Relaxed structures from a DFT study of an adlayer of SiH3 on Si-terminated IrSi(011) (axes b < a < c)

They can include metastable forms and reference structures, such as a clean host or a free molecule. Learned potentials proposed many of the starting structures, and made any amorphous part.

A slab (H39Ir48Si61), relaxed in rev-vdW-DF2 with the first 48 atoms held:
148
Lattice="13.176 0 0 -5.5698 11.9409 0 0 0 25" pbc="T T F"
Si 6.923 2.416 6
Si -0.296 2.818 6
Si 2.237 5.401 6
Si 8.194 5.803 6
Si -2.449 8.386 6
Si 3.507 8.788 6
Si 6.04 11.371 6
Si -1.179 11.774 6
Ir 0.398 0.6 6.788
Ir 4.62 2.107 6.788
Ir 8.888 3.585 6.788
Ir -0.066 5.092 6.788
Ir 4.201 6.571 6.788
Ir 8.423 8.078 6.788
Ir -0.485 9.556 6.788
Ir 3.737 11.063 6.788
Ir 6.696 0.194 7.05
Ir 10.963 1.672 7.05
Ir 2.009 3.179 7.05
Ir 6.277 4.657 7.05
Ir -2.677 6.164 7.05
Ir 1.59 7.643 7.05
Ir 5.812 9.15 7.05
Ir -3.096 10.628 7.05
Si 2.703 0.961 7.837
Si 8.66 1.364 7.837
Si 11.193 3.947 7.837
Si 3.973 4.349 7.837
Si 6.506 6.932 7.837
Si -0.713 7.334 7.837
Si 1.82 9.917 7.837
Si 7.777 10.319 7.837
Si 12.434 0.724 8.916
Si 5.215 1.126 8.916
Si 7.747 3.709 8.916
Si 0.528 4.111 8.916
Si 3.061 6.694 8.916
Si 9.018 7.096 8.916
Si -1.625 9.68 8.916
Si 4.331 10.082 8.916
Ir 10.131 0.415 9.704
Ir 1.222 1.894 9.704
Ir 5.444 3.401 9.704
Ir 9.712 4.879 9.704
Ir 0.758 6.386 9.704
Ir 5.025 7.864 9.704
Ir -3.929 9.371 9.704
Ir 0.339 10.849 9.704
Ir 11.783 2.951 9.882
Ir 2.835 4.475 9.945
Ir 2.407 8.937 9.931
Ir 6.636 10.433 9.945
Ir 7.528 1.49 10.007
Ir 7.094 5.95 9.959
Ir -1.859 7.444 9.951
Ir -2.248 11.939 10.052
Si 3.515 2.294 10.687
Si 9.518 2.654 10.745
Si -1.157 5.2 10.699
Si 4.785 5.669 10.731
Si 7.344 8.224 10.742
Si 0.081 8.657 10.738
Si 2.668 11.201 10.749
Si -4.555 11.588 10.705
Si 0.057 2.032 11.834
Si 6.035 2.411 11.824
Si 8.548 5.002 11.81
Si 1.41 5.389 11.761
Si 3.912 8.034 11.811
Si -3.337 8.414 11.805
Si -0.739 10.96 11.835
Si 5.165 11.435 11.83
Ir 10.948 1.824 12.53
Ir 1.613 7.74 12.53
Ir 2.015 3.169 12.603
Ir 6.233 4.717 12.627
Ir -2.671 6.188 12.65
Ir 5.86 9.175 12.628
Ir 6.741 0.196 12.705
Ir -3.071 10.62 12.73
Ir 7.441 11.724 12.701
Ir 4.05 1.207 12.801
Ir 8.295 2.768 12.902
Ir -0.558 4.331 12.949
Ir 3.617 5.773 12.875
Ir 3.28 10.281 12.937
Ir 7.901 7.284 12.954
Ir -0.923 8.82 13.058
Si -0.33 6.58 13.263
Si 4.277 3.556 13.588
Si 9.153 0.654 13.747
Si 1.747 0.856 13.716
Si 10.344 3.859 13.771
Si 5.592 6.948 13.758
Si 8.038 9.629 13.761
Si 1.085 9.917 13.862
H 3.923 1.194 14.469
H 7.784 2.405 14.486
H 3.088 5.473 14.528
H -0.707 4.057 14.609
Si 9.517 6.802 14.63
H 7.75 6.861 14.601
Si 2.316 6.964 14.625
H 3.273 9.729 14.554
Si 5.03 10.006 14.623
Si 5.513 0.461 14.651
Si 0.93 3.427 14.68
Si 7.182 4.061 14.657
H -1.006 8.328 14.67
Si -2.395 9.645 14.693
H 5.495 11.376 15.005
H 4.332 3.439 15.075
H -3.273 8.324 15.107
H 8.252 4.895 15.273
H -0.731 11.232 15.299
H 0.245 2.308 15.395
H 1.197 6.481 15.521
H 3.227 7.747 15.5
H 1.469 4.326 15.736
H 5.894 1.367 15.772
H 6.421 3.537 15.829
H 4.998 9.244 15.898
Si 9.265 0.64 16.119
Si 1.996 0.954 16.096
Si 10.72 4.005 16.144
H 9.507 6.416 16.071
Si 5.446 6.539 16.141
H -2.145 9.997 16.107
Si 7.849 9.675 16.178
H 4.474 5.409 16.299
Si 1.087 9.772 16.282
H 2.531 2.321 16.409
H -1.707 5.286 16.373
H 11.665 2.924 16.548
H 3.065 0.03 16.596
H 10.589 1.079 16.64
H 6.776 6.038 16.625
H 7.465 8.295 16.605
H 3.479 11.196 16.639
H 8.211 1.524 16.724
H -0.111 8.978 16.709
H 6.838 10.645 16.69
H 0.76 0.727 16.901
H 2.287 9.098 16.864
H -4.069 9.989 16.915
H 0.997 11.108 16.946
H 9.54 3.972 17.065
H 5.034 7.607 17.096

A slab (H39Ir48Si61), relaxed in rev-vdW-DF2 with the first 48 atoms held:
148
Lattice="13.176 0 0 -5.5698 11.9409 0 0 0 25" pbc="T T F"
Si 6.923 2.416 6
Si -0.296 2.818 6
Si 2.237 5.401 6
Si 8.194 5.803 6
Si -2.449 8.386 6
Si 3.507 8.788 6
Si 6.04 11.371 6
Si -1.179 11.774 6
Ir 0.398 0.6 6.788
Ir 4.62 2.107 6.788
Ir 8.888 3.585 6.788
Ir -0.066 5.092 6.788
Ir 4.201 6.571 6.788
Ir 8.423 8.078 6.788
Ir -0.485 9.556 6.788
Ir 3.737 11.063 6.788
Ir 6.696 0.194 7.05
Ir 10.963 1.672 7.05
Ir 2.009 3.179 7.05
Ir 6.277 4.657 7.05
Ir -2.677 6.164 7.05
Ir 1.59 7.643 7.05
Ir 5.812 9.15 7.05
Ir -3.096 10.628 7.05
Si 2.703 0.961 7.837
Si 8.66 1.364 7.837
Si 11.193 3.947 7.837
Si 3.973 4.349 7.837
Si 6.506 6.932 7.837
Si -0.713 7.334 7.837
Si 1.82 9.917 7.837
Si 7.777 10.319 7.837
Si 12.434 0.724 8.916
Si 5.215 1.126 8.916
Si 7.747 3.709 8.916
Si 0.528 4.111 8.916
Si 3.061 6.694 8.916
Si 9.018 7.096 8.916
Si -1.625 9.68 8.916
Si 4.331 10.082 8.916
Ir 10.131 0.415 9.704
Ir 1.222 1.894 9.704
Ir 5.444 3.401 9.704
Ir 9.712 4.879 9.704
Ir 0.758 6.386 9.704
Ir 5.025 7.864 9.704
Ir -3.929 9.371 9.704
Ir 0.339 10.849 9.704
Ir 7.5 1.488 9.919
Ir -1.364 2.973 9.888
Ir 7.112 5.954 9.896
Ir 6.624 10.406 9.933
Ir -2.277 11.918 9.934
Ir 2.831 4.466 10.034
Ir -1.845 7.464 10.018
Ir 2.435 8.956 10.013
Si 9.52 2.659 10.632
Si 4.85 5.627 10.7
Si 7.346 8.201 10.744
Si 0.137 8.633 10.705
Si 2.631 11.245 10.656
Si -4.575 11.614 10.668
Si 3.495 2.245 10.799
Si -1.17 5.22 10.757
Si 5.953 2.443 11.837
Si 8.53 5.004 11.839
Si 1.262 5.353 11.822
Si 3.874 7.914 11.846
Si -3.384 8.341 11.831
Si -0.839 10.976 11.809
Si 5.202 11.317 11.784
Si 0.128 2.032 11.875
Ir 10.924 1.728 12.379
Ir 6.206 4.77 12.507
Ir 6.688 0.156 12.602
Ir 8.223 2.73 12.568
Ir 1.531 7.626 12.644
Ir -3.117 10.655 12.553
Ir -2.715 6.1 12.688
Ir 5.823 9.124 12.678
Ir 7.433 11.698 12.67
Ir 3.552 5.664 12.801
Ir -1.101 8.65 12.817
Ir 3.184 10.134 12.775
Ir 1.96 3.167 12.912
Ir 7.903 7.265 12.933
Ir 4.12 1.345 12.989
Ir -0.648 4.273 12.964
Si 9.039 0.599 13.263
Si 10.172 3.771 13.602
Si 1.762 0.826 13.738
Si 5.602 6.848 13.73
Si 8.082 9.587 13.723
Si 0.916 9.846 13.696
Si 4.518 3.623 13.843
Si -0.359 6.525 13.794
H 2.682 4.54 13.912
H -1.509 8.364 14.424
H 3.086 9.881 14.427
H 7.692 6.701 14.529
H 4.151 0.868 14.631
Si 5.932 0.96 14.643
H -1.044 3.954 14.583
Si 2.613 6.898 14.594
Si -2.118 10.049 14.554
Si 4.897 10.077 14.592
Si 9.41 6.501 14.733
Si 0.566 3.248 14.805
H 5.176 11.502 14.969
H 6.453 2.305 15.052
H -1.073 10.915 15.131
H -0.155 2.052 15.346
H 3.501 7.873 15.279
H -3.315 7.626 15.591
H 9.013 5.451 15.718
H 2.01 6.067 15.667
H -2.782 9.473 15.745
H 9.769 1.589 15.771
Si 9.622 3.088 15.815
H 5.989 0.163 15.905
H 4.621 9.372 15.869
H 0.989 4.08 15.965
Si 1.69 0.664 16.115
Si 5.498 6.608 16.1
Si 7.814 9.45 16.108
Si 1.153 9.77 16.083
Si 4.475 3.374 16.238
H 8.193 3.368 16.15
Si -0.674 6.51 16.175
H 4.299 5.738 16.304
H 7.513 8.008 16.342
H -1.824 5.572 16.366
H 1.525 8.352 16.421
H 4.382 1.896 16.482
H 6.603 10.226 16.519
H 2.323 10.618 16.485
H 0.372 0.17 16.607
H 6.701 5.876 16.604
H -2.79 11.72 16.648
H 1.909 2.004 16.736
H -1.117 7.857 16.657
H 10.477 3.594 16.939
H 3.257 3.963 16.873
H 5.704 3.812 16.954
H 5.251 7.78 16.986
H -0.005 10.095 16.967
H 0.409 6.044 17.087
H -4.292 9.801 17.081

A slab (H39Ir48Si61), relaxed in rev-vdW-DF2 with the first 48 atoms held:
148
Lattice="13.176 0 0 -5.5698 11.9409 0 0 0 25" pbc="T T F"
Si 6.923 2.416 6
Si -0.296 2.818 6
Si 2.237 5.401 6
Si 8.194 5.803 6
Si -2.449 8.386 6
Si 3.507 8.788 6
Si 6.04 11.371 6
Si -1.179 11.774 6
Ir 0.398 0.6 6.788
Ir 4.62 2.107 6.788
Ir 8.888 3.585 6.788
Ir -0.066 5.092 6.788
Ir 4.201 6.571 6.788
Ir 8.423 8.078 6.788
Ir -0.485 9.556 6.788
Ir 3.737 11.063 6.788
Ir 6.696 0.194 7.05
Ir 10.963 1.672 7.05
Ir 2.009 3.179 7.05
Ir 6.277 4.657 7.05
Ir -2.677 6.164 7.05
Ir 1.59 7.643 7.05
Ir 5.812 9.15 7.05
Ir -3.096 10.628 7.05
Si 2.703 0.961 7.837
Si 8.66 1.364 7.837
Si 11.193 3.947 7.837
Si 3.973 4.349 7.837
Si 6.506 6.932 7.837
Si -0.713 7.334 7.837
Si 1.82 9.917 7.837
Si 7.777 10.319 7.837
Si 12.434 0.724 8.916
Si 5.215 1.126 8.916
Si 7.747 3.709 8.916
Si 0.528 4.111 8.916
Si 3.061 6.694 8.916
Si 9.018 7.096 8.916
Si -1.625 9.68 8.916
Si 4.331 10.082 8.916
Ir 10.131 0.415 9.704
Ir 1.222 1.894 9.704
Ir 5.444 3.401 9.704
Ir 9.712 4.879 9.704
Ir 0.758 6.386 9.704
Ir 5.025 7.864 9.704
Ir -3.929 9.371 9.704
Ir 0.339 10.849 9.704
Ir 11.788 2.955 9.88
Ir 2.383 8.905 9.929
Ir 6.628 10.449 9.92
Ir 7.525 1.472 10.028
Ir 2.844 4.503 10.024
Ir 7.12 5.971 10.01
Ir -1.855 7.435 9.969
Ir -2.254 11.936 9.982
Si 3.501 2.285 10.699
Si 9.513 2.648 10.729
Si -1.134 5.203 10.742
Si 4.816 5.672 10.699
Si 7.328 8.267 10.658
Si -4.566 11.615 10.662
Si 0.099 8.631 10.753
Si 2.657 11.161 10.807
Si 0.067 2.052 11.82
Si 6.02 2.4 11.804
Si 8.572 4.948 11.797
Si 1.323 5.438 11.832
Si 3.827 8.056 11.809
Si -3.308 8.364 11.797
Si -0.738 10.968 11.806
Si 5.134 11.423 11.824
Ir 10.945 1.811 12.479
Ir 5.84 9.154 12.536
Ir 6.25 4.699 12.636
Ir -3.091 10.655 12.583
Ir 1.985 3.172 12.682
Ir -2.678 6.133 12.653
Ir 1.594 7.735 12.684
Ir 7.416 11.718 12.651
Ir 6.697 0.17 12.766
Ir 4.045 1.255 12.825
Ir 3.609 5.714 12.832
Ir 7.863 7.21 12.788
Ir 8.289 2.729 12.957
Ir -0.552 4.369 12.972
Ir -1.011 8.762 12.97
Ir 3.308 10.341 13.06
Si 8.1 9.561 13.526
Si 4.305 3.53 13.62
Si 1.708 0.859 13.668
Si 5.574 6.95 13.669
Si 9.268 0.667 13.832
Si 10.401 3.767 13.773
Si -0.366 6.592 13.81
Si 1.06 9.848 13.865
H 7.646 2.209 14.425
H 3.8 1.062 14.495
H 3.398 5.319 14.452
H 7.666 7.146 14.452
H -1.576 8.375 14.526
Si 5.441 0.49 14.64
Si 7.248 4.058 14.599
Si 9.288 6.435 14.561
Si -2.18 10.045 14.6
Si 5.228 10.023 14.602
Si 0.817 3.297 14.711
H -0.696 4.146 14.653
Si 2.469 6.862 14.653
H 3.458 9.801 14.695
H 5.75 11.394 14.941
H 8.147 9.512 15.035
H 4.461 3.421 15.112
H 8.438 5.12 15.125
H -1.008 11.078 15.171
H 0.021 2.162 15.29
H 3.329 7.718 15.52
H 1.776 5.952 15.611
H 9.505 7.184 15.833
H 5.629 1.23 15.927
H 1.419 4.016 15.865
H 5.425 9.261 15.867
H -2.761 9.648 15.914
H 6.793 3.734 15.983
Si 1.728 0.693 16.057
Si 5.572 6.644 16.064
Si 9.476 0.625 16.206
Si 10.48 3.91 16.158
Si -0.374 6.765 16.192
H 4.821 5.362 16.282
Si 1.122 10.039 16.256
H 10.598 5.367 16.482
H 6.992 6.404 16.511
H 0.708 7.725 16.549
H 1.435 11.487 16.482
H -2.734 11.738 16.536
H 0.441 0.153 16.592
H 10.769 1.24 16.628
H 2.052 1.993 16.724
H -1.633 7.392 16.712
H 3.925 11.162 16.722
H -1.496 3.268 16.767
H 8.36 1.343 16.901
H 9.236 3.477 16.863
H 2.227 9.284 16.918
H -0.093 5.516 16.957
H 5.022 7.623 17.044
H -0.169 9.824 16.983

A slab (H39Ir48Si61), relaxed in rev-vdW-DF2 with the first 48 atoms held:
148
Lattice="13.176 0 0 -5.5698 11.9409 0 0 0 25" pbc="T T F"
Si 6.923 2.416 6
Si -0.296 2.818 6
Si 2.237 5.401 6
Si 8.194 5.803 6
Si -2.449 8.386 6
Si 3.507 8.788 6
Si 6.04 11.371 6
Si -1.179 11.774 6
Ir 0.398 0.6 6.788
Ir 4.62 2.107 6.788
Ir 8.888 3.585 6.788
Ir -0.066 5.092 6.788
Ir 4.201 6.571 6.788
Ir 8.423 8.078 6.788
Ir -0.485 9.556 6.788
Ir 3.737 11.063 6.788
Ir 6.696 0.194 7.05
Ir 10.963 1.672 7.05
Ir 2.009 3.179 7.05
Ir 6.277 4.657 7.05
Ir -2.677 6.164 7.05
Ir 1.59 7.643 7.05
Ir 5.812 9.15 7.05
Ir -3.096 10.628 7.05
Si 2.703 0.961 7.837
Si 8.66 1.364 7.837
Si 11.193 3.947 7.837
Si 3.973 4.349 7.837
Si 6.506 6.932 7.837
Si -0.713 7.334 7.837
Si 1.82 9.917 7.837
Si 7.777 10.319 7.837
Si 12.434 0.724 8.916
Si 5.215 1.126 8.916
Si 7.747 3.709 8.916
Si 0.528 4.111 8.916
Si 3.061 6.694 8.916
Si 9.018 7.096 8.916
Si -1.625 9.68 8.916
Si 4.331 10.082 8.916
Ir 10.131 0.415 9.704
Ir 1.222 1.894 9.704
Ir 5.444 3.401 9.704
Ir 9.712 4.879 9.704
Ir 0.758 6.386 9.704
Ir 5.025 7.864 9.704
Ir -3.929 9.371 9.704
Ir 0.339 10.849 9.704
Ir 7.51 1.48 9.928
Ir -1.86 7.437 9.944
Ir 2.409 8.931 9.914
Ir 3.33 0.007 10.045
Ir 11.747 2.916 9.958
Ir 2.845 4.487 9.966
Ir 7.113 5.974 10.007
Ir 6.662 10.487 9.956
Si 3.525 2.305 10.682
Si -1.159 5.19 10.717
Si 4.815 5.662 10.737
Si 0.074 8.651 10.73
Si 2.634 11.218 10.669
Si -4.525 11.618 10.668
Si 9.466 2.632 10.82
Si 7.283 8.27 10.775
Si 0.043 2.016 11.826
Si 6.093 2.451 11.824
Si 8.57 4.987 11.824
Si 1.42 5.377 11.776
Si 3.959 8.012 11.832
Si -3.357 8.402 11.794
Si -0.782 10.946 11.822
Si 5.167 11.436 11.853
Ir 1.62 7.73 12.499
Ir 6.747 0.226 12.576
Ir 2.013 3.155 12.607
Ir -2.634 6.21 12.634
Ir 5.883 9.173 12.586
Ir 6.269 4.695 12.68
Ir 3.257 10.22 12.674
Ir -3.094 10.606 12.706
Ir 4.047 1.194 12.771
Ir 7.449 11.658 12.756
Ir 11.014 1.762 12.878
Ir 3.638 5.768 12.872
Ir 7.905 7.22 12.93
Ir 8.394 2.81 13.017
Ir -0.535 4.35 12.998
Ir -0.914 8.843 13.061
Si -0.308 6.605 13.246
Si 4.293 3.551 13.577
Si 8.94 0.473 13.739
Si 1.791 0.854 13.735
Si 10.334 4.01 13.835
Si 5.585 7.052 13.754
Si 7.964 9.57 13.794
Si 1.15 9.913 13.77
H 3.966 1.222 14.434
H 11.311 2.003 14.469
H 3.168 5.548 14.537
Si 5.549 0.444 14.563
H 7.745 6.756 14.552
Si 9.538 6.842 14.602
Si 2.453 7.101 14.59
Si 11.849 0.231 14.677
H 7.885 2.532 14.663
Si 1.032 3.548 14.704
H -0.637 4.14 14.671
H -0.994 8.431 14.698
Si -2.415 9.669 14.681
Si 7.132 4.064 14.762
H 4.324 3.422 15.061
H -3.264 8.33 15.105
H 5.211 11.222 15.1
H -0.677 11.203 15.214
H 3.439 7.993 15.256
H 8.146 4.924 15.426
H 0.42 2.473 15.539
H 1.445 6.709 15.637
H 5.923 1.366 15.669
H 1.599 4.514 15.682
H 12.454 0.764 15.929
H 6.28 3.606 15.901
H 9.512 6.409 16.027
Si 9 0.555 16.126
Si 2.191 1.075 16.107
Si 5.43 6.852 16.137
H -2.236 10.038 16.107
H 2.831 2.432 16.219
Si 10.734 4.144 16.209
Si 7.834 9.627 16.177
Si 1.19 9.778 16.2
H 10.182 1.405 16.46
H -1.646 5.393 16.464
H 4.36 5.856 16.469
H 3.255 0.129 16.577
H 11.645 3.017 16.586
H -0.026 8.997 16.597
H 6.466 10.06 16.59
H 7.827 1.254 16.742
H 6.712 6.309 16.7
H 8.12 8.301 16.811
H 2.371 9.101 16.81
H -4.385 10.599 16.781
H 3.64 11.186 16.81
H 5.132 8.12 16.867
H 1.074 11.112 16.859
H 1.079 1.023 17.098
H 9.56 4.123 17.137

A slab (H39Ir48Si61), relaxed in rev-vdW-DF2 with the first 48 atoms held:
148
Lattice="13.176 0 0 -5.5698 11.9409 0 0 0 25" pbc="T T F"
Si 6.923 2.416 6
Si -0.296 2.818 6
Si 2.237 5.401 6
Si 8.194 5.803 6
Si -2.449 8.386 6
Si 3.507 8.788 6
Si 6.04 11.371 6
Si -1.179 11.774 6
Ir 0.398 0.6 6.788
Ir 4.62 2.107 6.788
Ir 8.888 3.585 6.788
Ir -0.066 5.092 6.788
Ir 4.201 6.571 6.788
Ir 8.423 8.078 6.788
Ir -0.485 9.556 6.788
Ir 3.737 11.063 6.788
Ir 6.696 0.194 7.05
Ir 10.963 1.672 7.05
Ir 2.009 3.179 7.05
Ir 6.277 4.657 7.05
Ir -2.677 6.164 7.05
Ir 1.59 7.643 7.05
Ir 5.812 9.15 7.05
Ir -3.096 10.628 7.05
Si 2.703 0.961 7.837
Si 8.66 1.364 7.837
Si 11.193 3.947 7.837
Si 3.973 4.349 7.837
Si 6.506 6.932 7.837
Si -0.713 7.334 7.837
Si 1.82 9.917 7.837
Si 7.777 10.319 7.837
Si 12.434 0.724 8.916
Si 5.215 1.126 8.916
Si 7.747 3.709 8.916
Si 0.528 4.111 8.916
Si 3.061 6.694 8.916
Si 9.018 7.096 8.916
Si -1.625 9.68 8.916
Si 4.331 10.082 8.916
Ir 10.131 0.415 9.704
Ir 1.222 1.894 9.704
Ir 5.444 3.401 9.704
Ir 9.712 4.879 9.704
Ir 0.758 6.386 9.704
Ir 5.025 7.864 9.704
Ir -3.929 9.371 9.704
Ir 0.339 10.849 9.704
Ir -1.373 2.985 9.93
Ir 7.104 5.946 9.899
Ir -1.851 7.472 9.896
Ir 6.628 10.444 9.915
Ir 7.535 1.49 9.985
Ir 2.831 4.484 9.983
Ir 2.414 8.945 10.003
Ir -2.256 11.928 10.035
Si 7.338 8.231 10.644
Si 3.498 2.272 10.684
Si -1.18 5.266 10.721
Si 4.784 5.676 10.674
Si 0.098 8.622 10.737
Si 2.657 11.223 10.717
Si -4.562 11.579 10.721
Si 9.528 2.638 10.766
Si 0.033 1.972 11.838
Si 6.042 2.331 11.761
Si 8.613 4.992 11.833
Si 1.308 5.364 11.835
Si 3.842 7.95 11.824
Si -3.308 8.392 11.846
Si -0.789 10.903 11.843
Si 5.142 11.443 11.819
Ir 6.255 4.725 12.405
Ir -2.57 6.171 12.498
Ir 5.839 9.113 12.48
Ir 10.887 1.788 12.583
Ir 1.998 3.108 12.633
Ir 7.928 7.193 12.646
Ir 6.728 0.14 12.652
Ir 1.574 7.609 12.682
Ir -3.096 10.61 12.726
Ir 7.417 11.684 12.717
Ir 4.073 1.197 12.835
Ir 8.234 2.751 12.899
Ir -0.605 4.184 12.879
Ir 3.668 5.718 12.91
Ir -0.98 8.715 12.927
Ir 3.25 10.202 12.872
Si 4.332 3.503 13.406
Si 8.039 9.428 13.644
Si 9.088 0.603 13.721
Si 10.236 4.021 13.671
Si -0.424 6.457 13.742
Si 5.736 6.911 13.661
Si 1.733 0.812 13.75
Si 1.01 9.823 13.788
H -0.998 3.691 14.433
H 3.917 1.025 14.5
H 7.724 2.466 14.546
Si 6.749 3.854 14.462
H 3.399 5.317 14.53
H 3.251 9.782 14.502
Si 5.089 10.026 14.47
H -1.141 8.414 14.583
Si 5.603 0.481 14.658
Si 0.853 3.446 14.656
Si 2.595 6.981 14.678
Si -2.505 9.479 14.702
H 5.63 11.398 14.771
H 5.146 3.325 14.867
H -3.342 8.33 15.183
H 3.606 7.876 15.302
H 0.214 2.385 15.499
H -0.571 11.337 15.471
H 6.002 1.534 15.645
H 1.359 4.454 15.616
H 7.043 4.391 15.807
H 5.044 9.324 15.773
H 1.953 6.339 15.857
H -1.95 10.137 15.908
Si 9.922 4.516 15.964
Si 7.906 9.699 16.037
Si 9.507 0.743 16.069
Si 2.049 1.026 16.123
H 9.329 5.88 16.095
Si 5.77 6.645 16.073
Si -0.487 6.709 16.118
H 10.764 1.553 16.203
Si 1.257 10.042 16.159
H 1.764 11.46 16.209
H 2.581 2.432 16.274
H 4.874 5.463 16.323
H 0.336 7.933 16.349
H -4.016 10.405 16.438
H -1.869 7.087 16.549
H 3.16 0.161 16.639
H 7.125 6.301 16.596
H 6.815 10.573 16.565
H 9.017 3.568 16.673
H -1.935 4.465 16.666
H 2.358 9.194 16.725
H 8.411 1.461 16.794
H 7.891 8.404 16.773
H 4.158 11.384 16.775
H 5.257 7.749 16.933
H 0.866 0.876 17.02
H 0.032 5.651 17.033
H 0.095 10.011 17.093

A slab (H39Ir48Si61), relaxed in rev-vdW-DF2 with the first 48 atoms held:
148
Lattice="13.176 0 0 -5.5698 11.9409 0 0 0 25" pbc="T T F"
Si 6.923 2.416 6
Si -0.296 2.818 6
Si 2.237 5.401 6
Si 8.194 5.803 6
Si -2.449 8.386 6
Si 3.507 8.788 6
Si 6.04 11.371 6
Si -1.179 11.774 6
Ir 0.398 0.6 6.788
Ir 4.62 2.107 6.788
Ir 8.888 3.585 6.788
Ir -0.066 5.092 6.788
Ir 4.201 6.571 6.788
Ir 8.423 8.078 6.788
Ir -0.485 9.556 6.788
Ir 3.737 11.063 6.788
Ir 6.696 0.194 7.05
Ir 10.963 1.672 7.05
Ir 2.009 3.179 7.05
Ir 6.277 4.657 7.05
Ir -2.677 6.164 7.05
Ir 1.59 7.643 7.05
Ir 5.812 9.15 7.05
Ir -3.096 10.628 7.05
Si 2.703 0.961 7.837
Si 8.66 1.364 7.837
Si 11.193 3.947 7.837
Si 3.973 4.349 7.837
Si 6.506 6.932 7.837
Si -0.713 7.334 7.837
Si 1.82 9.917 7.837
Si 7.777 10.319 7.837
Si 12.434 0.724 8.916
Si 5.215 1.126 8.916
Si 7.747 3.709 8.916
Si 0.528 4.111 8.916
Si 3.061 6.694 8.916
Si 9.018 7.096 8.916
Si -1.625 9.68 8.916
Si 4.331 10.082 8.916
Ir 10.131 0.415 9.704
Ir 1.222 1.894 9.704
Ir 5.444 3.401 9.704
Ir 9.712 4.879 9.704
Ir 0.758 6.386 9.704
Ir 5.025 7.864 9.704
Ir -3.929 9.371 9.704
Ir 0.339 10.849 9.704
Ir -1.379 2.969 9.903
Ir 7.102 5.946 9.95
Ir 6.623 10.421 9.934
Ir 7.522 1.491 10.015
Ir 2.826 4.49 9.971
Ir -1.849 7.468 10.002
Ir 2.43 8.945 9.957
Ir -2.259 11.932 10.022
Si 0.155 8.632 10.636
Si 3.5 2.289 10.667
Si 9.529 2.645 10.719
Si -1.169 5.23 10.694
Si 4.802 5.662 10.686
Si 7.332 8.217 10.724
Si 2.653 11.215 10.732
Si -4.574 11.588 10.685
Si 0.021 1.974 11.836
Si 5.984 2.341 11.813
Si 8.543 4.953 11.816
Si 1.287 5.359 11.81
Si 3.859 7.961 11.816
Si -3.405 8.347 11.798
Si -0.805 10.893 11.817
Si 5.113 11.371 11.823
Ir 10.887 1.745 12.505
Ir 1.975 3.112 12.583
Ir 6.206 4.664 12.57
Ir 1.543 7.65 12.562
Ir 5.814 9.109 12.601
Ir 6.673 0.102 12.687
Ir -2.707 6.107 12.666
Ir -1.111 8.627 12.708
Ir -3.138 10.595 12.667
Ir 7.38 11.673 12.669
Ir 4.016 1.165 12.766
Ir 8.22 2.676 12.826
Ir -0.617 4.24 12.844
Ir 3.573 5.691 12.797
Ir 7.88 7.24 12.92
Ir 3.219 10.206 12.887
Si 4.24 3.501 13.554
Si -0.43 6.533 13.642
Si 9.093 0.585 13.719
Si 1.704 0.801 13.684
Si 10.289 3.806 13.709
Si 5.586 6.858 13.72
Si 8.018 9.581 13.729
Si 0.932 9.748 13.741
H 3.89 1.163 14.436
H 7.776 2.331 14.424
H 3.142 5.368 14.428
H -0.772 4.001 14.51
Si -2.245 9.524 14.52
H 3.178 9.77 14.529
Si 5.448 0.366 14.617
Si 0.87 3.421 14.632
Si 7.153 3.995 14.596
H 7.758 6.792 14.567
Si 9.53 6.808 14.62
Si 2.479 6.972 14.597
Si 4.968 9.948 14.588
H 4.315 3.395 15.041
H -3.297 8.307 15.043
H 5.427 11.321 14.969
H -0.364 6.485 15.133
H 8.221 4.82 15.218
H 3.549 7.796 15.218
H -0.841 11.136 15.199
H 0.232 2.302 15.388
H 1.37 4.38 15.654
H 5.835 1.215 15.782
H 6.395 3.433 15.752
H 1.691 6.474 15.758
H 4.93 9.201 15.872
H 9.539 6.352 16.04
H -2.045 9.77 15.972
Si 9.093 0.528 16.099
Si 1.972 0.892 16.053
Si 10.626 3.814 16.078
Si 5.45 6.471 16.096
Si 0.914 9.454 16.139
Si 7.867 9.617 16.13
H 4.408 5.407 16.274
H 2.529 2.257 16.354
H 11.508 2.66 16.413
H -1.757 5.043 16.409
H -0.141 8.457 16.502
H 3.136 11.088 16.523
H -2.543 11.876 16.523
H 6.748 5.894 16.584
H 7.551 8.222 16.572
H 2.216 8.906 16.632
H 10.404 0.816 16.742
H 8.078 1.475 16.669
H 6.823 10.537 16.669
H -4.032 9.985 16.807
H 0.745 0.684 16.877
H 0.655 10.698 16.927
H 9.427 3.769 16.973
H 5.116 7.575 17.039
